Relaxed point defects in Nb2O5BeLi2 (R3m)

Each is one defect in a periodic cell, named by the atoms that it adds and removes. Nearby atoms may have rearranged, and its site needn't be the most stable one. Unless it was free, the lattice is the bulk crystal's, which may come from another functional.

Nb in place of one Be atom (Be11Li24Nb25O60, charge -2, atomic moments summing to 0.9 μB), loosely relaxed in r2SCAN:
120
Lattice="8.6152 4.974 0 0 9.9479 0 0 3.316 12.6947" pbc="T T T"
Nb 2.839 1.654 0.019
Nb 1.44 4.082 0.028
Nb 5.767 6.628 0.017
Nb 7.166 9.058 0.019
O 0.01 9.822 1.103
O 2.909 4.983 1.332
O 5.767 4.958 1.313
O 1.426 7.41 1.288
O 4.261 7.458 1.322
O 2.858 9.926 1.311
O 8.603 9.914 1.338
O 5.706 9.954 1.329
O 4.363 12.434 1.332
O 7.192 12.395 1.286
O 1.772 2.704 1.601
O 6.858 7.645 1.557
Nb 0.022 1.627 2.171
Be 2.913 5.036 2.946
Be 5.72 5.094 2.912
Be 1.351 7.425 2.911
Be 4.178 7.528 2.939
Be 8.523 9.917 2.944
Be 2.933 9.962 2.909
Be 5.69 10.034 2.948
Be 7.274 12.428 2.918
Be 4.555 12.518 2.943
Be 2.264 2.426 2.974
Be 6.743 7.694 3.112
O 1.446 5.719 3.485
O 4.249 5.891 3.48
O 6.9 6.053 3.536
O 0.016 8.033 3.546
O 2.802 8.328 3.464
O 7.128 10.778 3.476
O 4.385 10.882 3.479
O 1.788 10.979 3.518
O 5.857 13.332 3.47
O 3.171 3.444 3.608
O 5.481 8.45 3.6
O 8.308 8.382 3.561
Li 1.294 9.184 4.585
Li 7.346 14.191 4.563
Li 1.411 4.176 4.821
Li 0.006 6.62 4.833
Li 2.806 6.644 4.831
Li 8.533 6.754 4.848
Li 5.821 11.639 4.843
Li 4.38 4.177 4.868
Li 5.609 6.612 4.886
Li 4.255 9.125 4.882
Li 7.133 9.226 4.892
Li 3.016 11.55 4.939
O 8.608 14.926 6.043
O 1.431 2.499 6.075
O 2.864 4.974 6.107
O 5.72 4.973 6.1
O 1.436 7.438 6.103
O 4.285 7.454 6.108
O 7.152 7.472 6.105
O 2.888 9.942 6.096
O 8.605 9.946 6.109
O 5.737 9.952 6.121
O 4.325 12.426 6.108
O 7.17 12.41 6.11
Nb 2.861 8.282 7.446
Nb 8.609 8.279 7.447
Nb 1.432 10.77 7.413
Nb 2.869 13.254 7.439
Nb 5.745 13.257 7.447
Nb 8.611 13.258 7.418
Nb 7.169 15.742 7.422
Nb 1.429 5.796 7.459
Nb 4.296 5.797 7.458
Nb 5.73 8.279 7.455
Nb 4.307 10.771 7.463
Nb 7.177 10.772 7.469
O 2.868 4.956 8.797
O 7.164 7.435 8.778
O 1.422 7.466 8.788
O 4.294 7.453 8.804
O 2.856 9.941 8.787
O 5.733 9.933 8.807
O 8.612 9.932 8.804
O 1.44 12.409 8.768
O 4.303 12.43 8.8
O 7.183 12.443 8.792
O 5.742 14.913 8.79
O 8.611 14.908 8.759
Li 8.612 16.441 10.034
Li 1.472 4.081 10.062
Li 2.88 6.611 10.111
Li 5.73 6.591 10.087
Li 1.446 9.052 10.103
Li 4.314 9.092 10.116
Li 7.141 9.054 10.067
Li 2.88 11.564 10.082
Li 5.73 11.584 10.112
Li 8.614 11.617 10.095
Li 7.163 14.028 10.103
Li 4.294 14.066 10.112
O 0.002 3.026 11.118
O 1.504 5.828 11.238
O 7.108 10.797 11.241
O 4.303 5.777 11.33
O 2.882 8.25 11.324
O 5.719 8.25 11.288
O 1.456 10.661 11.281
O 4.307 10.747 11.324
O 2.897 13.226 11.282
O 5.728 13.23 11.316
O 8.614 13.204 11.331
O 7.156 15.642 11.284
Nb 0.001 4.78 12.335
Nb 1.446 12.35 12.582
Nb 7.174 17.332 12.587
Nb 4.322 7.443 12.688
Nb 2.879 9.905 12.677
Nb 4.293 12.416 12.679
Nb 8.613 14.847 12.668
Nb 5.735 14.88 12.677

Nb in place of one O atom (Be12Li24Nb25O59, charge +1), loosely relaxed in r2SCAN:
120
Lattice="8.6152 4.974 0 0 9.9479 0 0 3.316 12.6947" pbc="T T T"
O 1.385 2.511 1.323
O 2.826 4.992 1.301
O 5.685 4.996 1.306
O 1.376 7.484 1.319
O 4.264 7.484 1.313
O 7.129 7.501 1.306
O 2.82 9.986 1.321
O 5.705 9.978 1.3
O 8.569 9.973 1.308
O 4.265 12.462 1.309
O 7.136 12.465 1.321
O 8.559 14.953 1.321
Be 1.349 2.566 2.92
Be 2.822 4.954 2.875
Be 5.651 5.027 2.905
Be 1.405 7.454 2.897
Be 4.286 7.474 2.899
Be 7.086 7.512 2.904
Be 2.86 9.98 2.899
Be 5.736 9.999 2.874
Be 8.558 9.975 2.907
Be 4.256 12.469 2.907
Be 7.068 12.47 2.919
Be 8.408 15.038 2.886
O 7.045 5.882 3.413
O 2.772 8.347 3.403
O 2.806 3.346 3.462
O 1.375 5.832 3.459
O 4.218 5.835 3.464
O 8.55 8.347 3.469
O 5.669 8.352 3.463
O 1.297 10.845 3.532
O 4.252 10.815 3.459
O 7.12 10.818 3.461
O 5.662 13.291 3.468
O 8.485 13.353 3.531
Li 2.741 6.163 4.78
Li 4.648 9.466 4.78
Li 1.378 4.093 4.883
Li 4.31 4.119 4.879
Li 5.744 6.63 4.878
Li 8.525 6.844 4.871
Li 7.204 9.128 4.879
Li 8.495 11.505 4.851
Li 5.758 11.679 4.882
Li 2.897 11.762 4.85
Li 6.95 14.058 4.875
Li 3.106 8.154 5.113
Nb 1.023 9.358 5.164
O 1.546 7.45 6.033
O 2.938 9.858 6.032
O 1.491 2.521 6.102
O 2.887 4.943 6.124
O 0.022 4.969 6.104
O 5.718 4.959 6.074
O 4.336 7.443 6.138
O 7.18 7.489 6.074
O 5.777 9.95 6.124
O 4.322 12.418 6.104
O 7.175 12.37 6.1
Nb 0.027 8.243 7.444
Nb 1.492 10.771 7.443
Nb 7.241 15.712 7.365
Nb 0.022 3.3 7.456
Nb 1.458 5.782 7.485
Nb 4.341 5.783 7.48
Nb 5.776 8.268 7.479
Nb 4.334 10.772 7.486
Nb 7.197 10.76 7.483
Nb 2.897 13.259 7.484
Nb 5.767 13.254 7.456
Nb 2.911 8.267 7.563
O 0.042 9.923 8.749
O 0.018 4.962 8.816
O 2.898 4.963 8.828
O 4.363 7.429 8.849
O 7.223 7.432 8.781
O 5.766 9.93 8.826
O 4.326 12.426 8.818
O 7.151 12.418 8.817
O 1.437 12.467 8.817
O 5.789 14.899 8.782
O 1.474 7.435 8.859
O 2.913 9.928 8.859
Li 7.174 14.101 10.041
Li 8.607 16.583 10.046
Li 1.418 4.144 10.081
Li 2.864 6.622 10.095
Li 5.769 6.618 10.054
Li 1.421 9.126 10.072
Li 4.309 9.129 10.095
Li 7.177 9.122 10.079
Li 2.845 11.606 10.073
Li 5.733 11.621 10.076
Li 8.603 11.626 10.067
Li 4.303 14.094 10.08
O 1.393 5.821 11.337
O 4.268 5.82 11.333
O 2.831 8.313 11.334
O 5.707 8.313 11.332
O 8.575 8.312 11.338
O 1.393 10.804 11.335
O 4.265 10.803 11.339
O 7.14 10.799 11.331
O 2.828 13.286 11.342
O 5.7 13.289 11.331
O 8.576 13.29 11.326
O 7.143 15.775 11.329
Nb 2.825 5.001 12.684
Nb 1.391 7.485 12.676
Nb 4.263 7.485 12.672
Nb 7.132 7.486 12.68
Nb 2.823 9.971 12.68
Nb 5.7 9.974 12.678
Nb 8.569 9.974 12.682
Nb 1.388 12.461 12.688
Nb 4.263 12.461 12.682
Nb 7.138 12.463 12.67
Nb 8.571 14.946 12.678
Nb 5.704 14.95 12.676

Nb in place of one O atom (Be12Li24Nb25O59, charge +3), loosely relaxed in r2SCAN:
120
Lattice="8.6152 4.974 0 0 9.9479 0 0 3.316 12.6947" pbc="T T T"
Nb 1.453 4.029 0.041
Nb 4.335 4.033 0.013
Nb 5.74 6.526 0.006
Nb 8.613 6.531 0.01
Nb 4.279 9.007 0.014
Nb 7.163 9.005 0.04
Nb 2.872 11.501 0.007
O 1.44 2.377 1.324
O 0.001 4.879 1.322
O 2.892 4.879 1.322
O 5.774 4.866 1.296
O 1.426 7.372 1.278
O 4.292 7.358 1.307
O 7.173 7.352 1.324
O 0 9.83 1.281
O 2.841 9.841 1.296
O 5.725 9.852 1.322
O 4.323 12.331 1.307
O 7.19 12.346 1.276
Be 1.437 2.44 2.94
Be -0.001 4.928 2.934
Be 2.879 4.932 2.936
Be 5.751 4.93 2.918
Be 1.433 7.42 2.911
Be 4.302 7.418 2.931
Be 7.176 7.415 2.94
Be 2.862 9.904 2.918
Be 5.735 9.907 2.936
Be 4.311 12.391 2.93
Be 7.181 12.394 2.91
Be 8.614 14.87 2.913
O 2.867 8.253 3.446
O 5.746 13.227 3.445
O 8.613 13.223 3.444
O 2.876 3.278 3.463
O 1.436 5.769 3.454
O 4.313 5.767 3.458
O 7.18 5.762 3.45
O 5.736 8.253 3.464
O 8.614 8.253 3.463
O 1.432 10.735 3.451
O 4.299 10.74 3.458
O 7.176 10.743 3.453
Li 0 1.688 4.779
Li 1.44 4.185 4.793
Li 4.316 4.183 4.791
Li 2.856 6.666 4.79
Li 5.738 6.662 4.79
Li 1.457 9.164 4.765
Li 4.298 9.16 4.792
Li 7.173 9.161 4.794
Li 2.877 11.637 4.792
Li 5.755 11.642 4.793
Li 8.613 11.618 4.765
Li 7.155 14.137 4.764
O 1.51 7.561 6.049
O -0.001 10.084 6.043
O 7.099 12.535 6.049
O 1.44 2.629 6.07
O 2.863 5.102 6.092
O 5.751 5.097 6.076
O 4.299 7.595 6.099
O 7.176 7.607 6.072
O 2.863 10.071 6.079
O 5.75 10.079 6.092
O 8.613 10.088 6.085
O 4.317 12.566 6.097
Nb 8.614 13.357 7.277
Nb 0.001 3.459 7.408
Nb 1.429 5.928 7.44
Nb 4.295 5.943 7.416
Nb 2.871 8.43 7.414
Nb 5.734 8.429 7.419
Nb 1.419 10.948 7.413
Nb 4.319 10.917 7.419
Nb 7.187 10.901 7.442
Nb 2.88 13.4 7.418
Nb 5.744 13.41 7.417
Nb 7.196 15.924 7.411
O 2.893 10.128 8.73
O 5.713 15.112 8.733
O -0.001 5.096 8.792
O 2.855 5.109 8.783
O 4.288 7.607 8.776
O 7.171 7.609 8.759
O 5.759 10.082 8.784
O 1.447 12.582 8.761
O 4.326 12.58 8.782
O 1.376 7.751 8.873
O 7.232 12.717 8.872
Nb 8.597 14.277 9.62
Li 0.007 11.977 9.925
Li 5.733 6.686 10.034
Li 2.881 11.654 10.038
Li 1.397 4.195 10.067
Li 2.921 6.582 10.128
Li 2.397 9.117 10.089
Li 4.652 9.13 10.066
Li 7.212 9.167 10.068
Li 5.693 11.555 10.129
Li 3.946 14.103 10.065
Li 6.189 14.099 10.091
Li 0.001 6.479 10.179
O 1.385 10.525 11.147
O 7.223 15.496 11.144
O 0 3.267 11.306
O 4.317 5.687 11.329
O 5.76 8.199 11.322
O 4.298 10.663 11.331
O 2.852 13.172 11.324
O 1.441 5.719 11.357
O 0.007 8.118 11.383
O 2.924 8.13 11.399
O 7.173 10.695 11.357
O 5.692 13.104 11.403
Nb 1.419 12.327 12.642
Nb 7.193 17.302 12.64
Nb 0.001 9.824 12.688
Nb 2.868 9.832 12.689
Nb 5.746 14.806 12.691

Nb in place of one O atom (Be12Li24Nb25O59, charge +5), loosely relaxed in r2SCAN:
120
Lattice="8.6152 4.974 0 0 9.9479 0 0 3.316 12.6947" pbc="T T T"
O 2.877 4.984 1.286
O 5.724 4.968 1.279
O 0.1 5.287 1.349
O 1.442 7.503 1.258
O 4.291 7.46 1.276
O 0.001 9.942 1.286
O 2.884 9.954 1.283
O 5.746 9.956 1.286
O 4.314 12.433 1.281
O 7.174 12.465 1.26
O 1.441 2.457 1.423
O 7.102 7.288 1.429
Nb 8.489 8.494 2.226
Be 0.066 5.959 2.819
Be 5.665 4.841 2.913
Be 2.937 4.979 2.905
Be 6.538 6.999 2.917
Be 4.204 7.431 2.906
Be 1.543 7.605 2.887
Be 0.01 9.875 2.899
Be 2.941 9.892 2.916
Be 5.692 9.943 2.897
Be 4.381 12.389 2.915
Be 7.111 12.56 2.876
Be 1.874 2.218 3.012
O 4.313 5.781 3.423
O 1.483 5.862 3.447
O 0.009 8.219 3.389
O 5.688 8.218 3.44
O 2.894 8.292 3.435
O 4.344 10.744 3.435
O 7.236 10.74 3.405
O 5.745 13.22 3.434
O 2.978 3.27 3.466
O 7.116 5.671 3.481
O 1.501 10.687 3.471
Li 0.017 1.56 4.931
Li 4.3 4.094 4.905
Li 1.528 4.152 4.939
Li 2.856 6.624 4.906
Li 1.478 9.134 4.916
Li 4.302 9.083 4.899
Li 5.749 11.605 4.905
Li 7.152 14.094 4.916
Li 5.655 6.561 5.011
Li 0.015 6.678 5.015
Li 7.093 9.14 4.977
Li 2.976 11.537 4.988
O 1.444 2.474 6.072
O 0.004 4.958 6.069
O 2.882 4.966 6.093
O 5.737 4.953 6.102
O 4.301 7.448 6.1
O 1.444 7.459 6.099
O 7.184 7.451 6.066
O 0.005 9.925 6.09
O 2.886 9.93 6.103
O 5.737 9.943 6.09
O 4.322 12.42 6.104
O 7.181 12.43 6.094
Nb 0.002 3.306 7.431
Nb 1.435 5.794 7.445
Nb 5.746 8.281 7.445
Nb 1.44 10.769 7.446
Nb 7.183 10.77 7.446
Nb 2.874 13.252 7.448
Nb 7.182 15.744 7.442
Nb 4.305 5.79 7.457
Nb 0.003 8.282 7.453
Nb 2.874 8.278 7.456
Nb 4.315 10.767 7.459
Nb 5.746 13.253 7.456
O 0.003 4.963 8.782
O 2.866 4.963 8.789
O 1.436 7.451 8.792
O 4.312 7.45 8.792
O 7.184 7.456 8.777
O 0.002 9.944 8.786
O 2.876 9.939 8.791
O 5.754 9.937 8.791
O 1.436 12.43 8.78
O 4.311 12.426 8.792
O 7.185 12.426 8.793
O 5.747 14.915 8.789
Li 1.437 4.145 10.009
Li 0.001 6.631 10.016
Li 2.872 6.63 10.02
Li 5.743 6.636 10.012
Li 1.446 9.124 10.004
Li 4.315 9.117 10.012
Li 7.182 9.116 10.005
Li 0.001 11.623 9.989
Li 2.871 11.61 10.014
Li 5.745 11.611 10.019
Li 4.3 14.094 10.02
Li 7.167 14.097 10.005
O 4.284 5.81 11.328
O 0.007 8.299 11.337
O 2.873 8.303 11.326
O 5.731 8.306 11.318
O 8.61 8.311 11.314
O 1.447 10.806 11.294
O 4.308 10.785 11.317
O 2.874 13.295 11.325
O 5.73 13.279 11.318
O 7.16 15.785 11.29
O 1.414 5.832 11.357
O 7.194 10.797 11.355
Nb 7.168 7.48 12.642
Nb 5.708 9.949 12.642
Nb 2.875 9.967 12.644
Nb 1.443 12.458 12.643
Nb 5.732 14.94 12.645
Nb 8.601 15.013 12.583
Nb 2.882 4.977 12.669
Nb 1.452 7.497 12.667
Nb 4.305 7.467 12.654
Nb 8.61 9.919 12.661
Nb 4.303 12.445 12.653
Nb 7.157 12.475 12.664

Nb in place of one O atom (Be12Li24Nb25O59, charge -1), loosely relaxed in r2SCAN:
120
Lattice="8.6152 4.974 0 0 9.9479 0 0 3.316 12.6947" pbc="T T T"
Nb 1.448 4.09 0.033
Nb 4.33 4.088 0.014
Nb 0.001 6.569 0.005
Nb 5.744 6.58 0.007
Nb 8.614 6.586 0.009
Nb 4.286 9.063 0.014
Nb 7.166 9.063 0.035
Nb 2.872 11.555 0.007
O 1.439 2.433 1.337
O 0 4.924 1.34
O 2.889 4.927 1.332
O 5.763 4.922 1.318
O 1.431 7.42 1.309
O 4.298 7.41 1.323
O 7.175 7.406 1.338
O 0 9.899 1.314
O 2.852 9.896 1.318
O 5.726 9.901 1.332
O 4.316 12.385 1.324
O 7.183 12.394 1.307
Be 2.872 4.952 2.948
Be 5.743 4.951 2.941
Be 1.436 7.444 2.939
Be 4.309 7.436 2.948
Be 2.87 9.926 2.942
Be 5.741 9.926 2.949
Be 4.304 12.41 2.948
Be 7.177 12.418 2.938
Be 8.614 14.9 2.943
Be 1.434 2.461 2.958
Be 7.179 7.435 2.959
Be 8.614 9.928 2.954
O 2.873 8.272 3.448
O 5.739 13.246 3.448
O 8.613 13.246 3.449
O 2.869 3.296 3.463
O 1.435 5.785 3.452
O 4.306 5.782 3.456
O 7.177 5.781 3.463
O 5.743 8.269 3.463
O 8.613 8.27 3.469
O 1.435 10.755 3.463
O 4.306 10.756 3.456
O 7.176 10.759 3.452
Li 2.869 6.659 4.844
Li 5.74 11.633 4.845
Li 1.427 4.173 4.868
Li 4.3 4.175 4.852
Li 5.769 6.655 4.892
Li 8.613 6.669 4.905
Li 4.31 9.149 4.853
Li 7.182 9.148 4.868
Li 1.459 9.17 4.858
Li 2.842 11.629 4.892
Li 8.613 11.644 4.851
Li 7.152 14.144 4.858
O 5.709 5.027 6.047
O 1.496 7.489 5.993
O 4.319 7.521 6.049
O 2.901 10.002 6.047
O 4.29 12.495 6.048
O 7.113 12.462 5.995
O 1.424 2.572 6.074
O 2.852 5.032 6.055
O 7.185 7.547 6.076
O 5.756 10.005 6.056
O 8.611 10.008 6.061
O 8.614 15.014 6.068
Nb 8.612 13.327 7.306
Nb 1.423 5.871 7.423
Nb 4.279 5.875 7.406
Nb 8.612 8.347 7.431
Nb 2.872 8.371 7.389
Nb 5.744 8.355 7.423
Nb 7.184 10.847 7.424
Nb 4.332 10.852 7.407
Nb 2.866 13.331 7.423
Nb 5.737 13.344 7.389
Nb 1.427 10.819 7.499
Nb 7.187 15.791 7.5
O 2.843 5.051 8.799
O 4.282 7.537 8.793
O 1.406 7.611 8.827
O 7.143 7.573 8.815
O 3.003 10.031 8.774
O 5.767 10.023 8.799
O 8.612 10.022 8.8
O 1.467 12.548 8.817
O 4.327 12.514 8.79
O 7.207 12.589 8.827
O 5.61 15.007 8.774
Nb 0.001 9.444 9.614
Li 8.61 16.984 9.927
Li 1.422 4.21 10.029
Li 5.77 6.649 10.014
Li 2.253 8.968 9.966
Li 4.549 9.139 10.023
Li 7.184 9.186 10.029
Li 2.838 11.619 10.015
Li 6.361 13.957 9.973
Li 4.06 14.111 10.02
Li 2.924 6.578 10.062
Li 5.691 11.557 10.06
Li 8.613 11.554 10.065
O 0.001 3.313 11.327
O 4.309 5.745 11.343
O 5.754 8.247 11.333
O 1.417 10.669 11.271
O 4.307 10.719 11.343
O 2.861 13.221 11.335
O 7.2 15.644 11.27
O 1.44 5.769 11.354
O 2.92 8.193 11.39
O 7.175 10.744 11.353
O 8.614 13.147 11.424
O 5.697 13.167 11.391
Nb 2.868 9.888 12.692
Nb 1.42 12.382 12.671
Nb 5.743 14.861 12.693
Nb 7.195 17.359 12.671

Nb in place of one O atom (Be12Li24Nb25O59, charge -3), loosely relaxed in r2SCAN:
120
Lattice="8.6152 4.974 0 0 9.9479 0 0 3.316 12.6947" pbc="T T T"
Nb 1.443 4.112 0.029
Nb 4.332 4.126 0.008
Nb 5.741 6.591 0.005
Nb 8.607 6.564 0.009
Nb 7.157 9.042 0.035
Nb 4.281 9.091 0.012
Nb 2.872 11.599 0
O 1.424 2.446 1.35
O 5.785 4.931 1.342
O 2.876 4.953 1.347
O 1.409 7.429 1.333
O 4.305 7.427 1.343
O 2.845 9.92 1.329
O 5.745 9.908 1.348
O 4.328 12.402 1.339
O 8.609 14.857 1.346
O 7.189 7.397 1.36
O 8.602 9.889 1.355
O 7.187 12.384 1.352
Be 1.429 2.467 2.948
Be 2.867 4.961 2.935
Be 5.751 4.955 2.935
Be 1.424 7.45 2.934
Be 4.31 7.442 2.936
Be 2.865 9.932 2.927
Be 5.748 9.93 2.94
Be 8.609 9.931 2.949
Be 4.309 12.417 2.935
Be 7.179 12.419 2.947
Be 8.611 14.898 2.944
Be 7.183 7.436 2.957
O 2.867 3.303 3.472
O 1.428 5.789 3.47
O 4.306 5.789 3.47
O 7.18 5.787 3.492
O 2.869 8.281 3.46
O 5.746 8.275 3.479
O 8.613 8.276 3.49
O 1.432 10.764 3.48
O 4.307 10.762 3.466
O 7.177 10.758 3.482
O 5.739 13.252 3.473
O 8.611 13.251 3.488
Li 4.303 4.17 4.84
Li 0 6.662 4.848
Li 2.874 6.654 4.831
Li 4.308 9.144 4.839
Li 5.735 11.625 4.837
Li 0 1.687 4.899
Li 1.43 4.168 4.858
Li 5.774 6.649 4.883
Li 7.182 9.142 4.862
Li 1.459 9.162 4.85
Li 2.839 11.623 4.879
Li 7.156 14.138 4.855
O 5.709 5.019 6.043
O 1.506 7.477 5.988
O 4.321 7.514 6.041
O 2.905 9.992 6.039
O 7.106 12.448 5.992
O 4.289 12.487 6.041
O 1.427 2.567 6.068
O 2.854 5.025 6.051
O 7.186 7.542 6.072
O 0.001 10.031 6.075
O 5.756 9.997 6.053
O 8.614 10.003 6.06
Nb 8.613 13.298 7.301
Nb 0.001 3.365 7.433
Nb 1.427 5.867 7.423
Nb 4.28 5.873 7.405
Nb 5.743 8.346 7.423
Nb 2.875 8.364 7.386
Nb 4.331 10.846 7.405
Nb 7.184 10.839 7.425
Nb 2.867 13.321 7.423
Nb 5.737 13.339 7.388
Nb 1.435 10.812 7.498
Nb 7.185 15.781 7.501
O -0.001 5.043 8.798
O 2.847 5.046 8.795
O 4.285 7.53 8.783
O 1.411 7.612 8.826
O 7.15 7.561 8.807
O 3.011 10.025 8.766
O 5.766 10.016 8.795
O 1.466 12.537 8.812
O 4.328 12.507 8.782
O 7.204 12.59 8.824
O 5.605 14.997 8.766
Nb 0 9.446 9.617
Li 5.763 6.645 10.046
Li 2.244 8.998 9.971
Li 2.851 11.621 10.049
Li 0.001 11.97 9.955
Li 6.373 13.985 9.984
Li 1.432 4.191 10.067
Li 2.917 6.587 10.091
Li 4.539 9.142 10.059
Li 7.181 9.154 10.069
Li 8.612 11.534 10.098
Li 5.702 11.553 10.09
Li 4.078 14.122 10.052
O 1.364 10.669 11.185
O 7.232 15.611 11.165
O 1.431 5.784 11.333
O 4.332 5.77 11.308
O 5.779 8.246 11.297
O 8.609 8.283 11.292
O 4.297 10.743 11.308
O 7.181 10.735 11.329
O 2.849 13.243 11.309
O 2.928 8.22 11.364
O 8.596 13.127 11.389
O 5.699 13.175 11.372
Nb 2.848 9.94 12.686
Nb 1.402 12.384 12.661
Nb 5.758 14.884 12.685
Nb 8.594 14.851 12.688
Nb 7.195 17.322 12.667

Nb in place of one O atom (Be12Li24Nb25O59, charge +2, atomic moments summing to 0.8 μB), loosely relaxed in r2SCAN:
120
Lattice="8.6152 4.974 0 0 9.9479 0 0 3.316 12.6947" pbc="T T T"
O 1.387 2.509 1.323
O 2.826 4.993 1.299
O 5.688 4.998 1.312
O 1.376 7.484 1.317
O 4.26 7.487 1.316
O 7.129 7.497 1.311
O 2.821 9.986 1.319
O 5.704 9.976 1.299
O 8.568 9.971 1.307
O 4.264 12.463 1.308
O 7.137 12.465 1.322
O 8.56 14.953 1.321
Be 1.355 2.581 2.91
Be 2.824 4.953 2.868
Be 5.656 5.018 2.907
Be 1.402 7.444 2.887
Be 4.306 7.461 2.892
Be 7.096 7.514 2.906
Be 2.868 9.986 2.889
Be 5.737 9.999 2.868
Be 8.559 9.975 2.9
Be 4.255 12.469 2.901
Be 7.057 12.456 2.909
Be 8.407 15.04 2.874
O 7.063 5.87 3.44
O 2.745 8.362 3.419
O 2.805 3.349 3.462
O 1.369 5.829 3.455
O 4.22 5.838 3.473
O 5.668 8.347 3.473
O 8.552 8.345 3.472
O 1.299 10.833 3.542
O 4.252 10.821 3.456
O 7.117 10.818 3.462
O 5.665 13.29 3.472
O 8.497 13.355 3.541
Li 2.711 6.143 4.772
Li 4.65 9.5 4.773
Li 8.486 11.497 4.84
Li 2.901 11.771 4.84
Li 1.37 4.098 4.868
Li 4.302 4.125 4.871
Li 5.747 6.629 4.869
Li 8.557 6.876 4.858
Li 7.194 9.132 4.871
Li 5.75 11.684 4.868
Li 6.939 14.018 4.86
Li 3.179 8.111 5.086
Nb 1.074 9.327 5.098
O 1.543 7.442 6.023
O 2.941 9.864 6.022
O 1.486 2.53 6.102
O 2.891 4.945 6.13
O 0.02 4.969 6.108
O 5.738 4.962 6.091
O 7.187 7.471 6.092
O 5.778 9.945 6.13
O 4.321 12.42 6.108
O 7.165 12.369 6.101
O 4.347 7.437 6.163
Nb 0 8.246 7.436
Nb 1.474 10.799 7.438
Nb 7.229 15.72 7.39
Nb 0.028 3.309 7.459
Nb 1.456 5.779 7.48
Nb 4.344 5.781 7.488
Nb 2.908 8.269 7.548
Nb 5.779 8.269 7.487
Nb 4.336 10.77 7.48
Nb 7.194 10.755 7.483
Nb 5.764 13.246 7.459
Nb 2.896 13.263 7.484
O 0.041 9.924 8.743
O 0.021 4.965 8.813
O 2.895 4.968 8.825
O 4.35 7.436 8.842
O 7.222 7.425 8.785
O 1.462 7.452 8.829
O 2.892 9.93 8.83
O 5.76 9.932 8.824
O 4.325 12.422 8.812
O 7.163 12.422 8.808
O 1.439 12.456 8.809
O 5.796 14.903 8.786
Li 1.417 4.15 10.099
Li 2.858 6.629 10.109
Li 5.754 6.627 10.083
Li 1.412 9.132 10.084
Li 4.302 9.133 10.11
Li 7.172 9.127 10.1
Li 2.845 11.609 10.091
Li 5.728 11.619 10.094
Li 8.601 11.624 10.087
Li 4.296 14.095 10.099
Li 7.17 14.103 10.068
Li 8.603 16.585 10.073
O 1.395 5.823 11.335
O 4.269 5.823 11.331
O 2.83 8.314 11.331
O 5.707 8.313 11.331
O 8.575 8.312 11.337
O 1.394 10.803 11.334
O 4.265 10.802 11.336
O 7.139 10.798 11.332
O 2.829 13.286 11.339
O 5.702 13.288 11.329
O 8.576 13.288 11.325
O 7.143 15.775 11.329
Nb 2.827 5 12.682
Nb 1.39 7.485 12.676
Nb 4.265 7.486 12.673
Nb 7.131 7.487 12.681
Nb 2.826 9.971 12.68
Nb 5.698 9.973 12.68
Nb 8.569 9.976 12.682
Nb 1.39 12.461 12.688
Nb 4.262 12.462 12.681
Nb 7.137 12.461 12.671
Nb 5.702 14.949 12.676
Nb 8.571 14.944 12.679
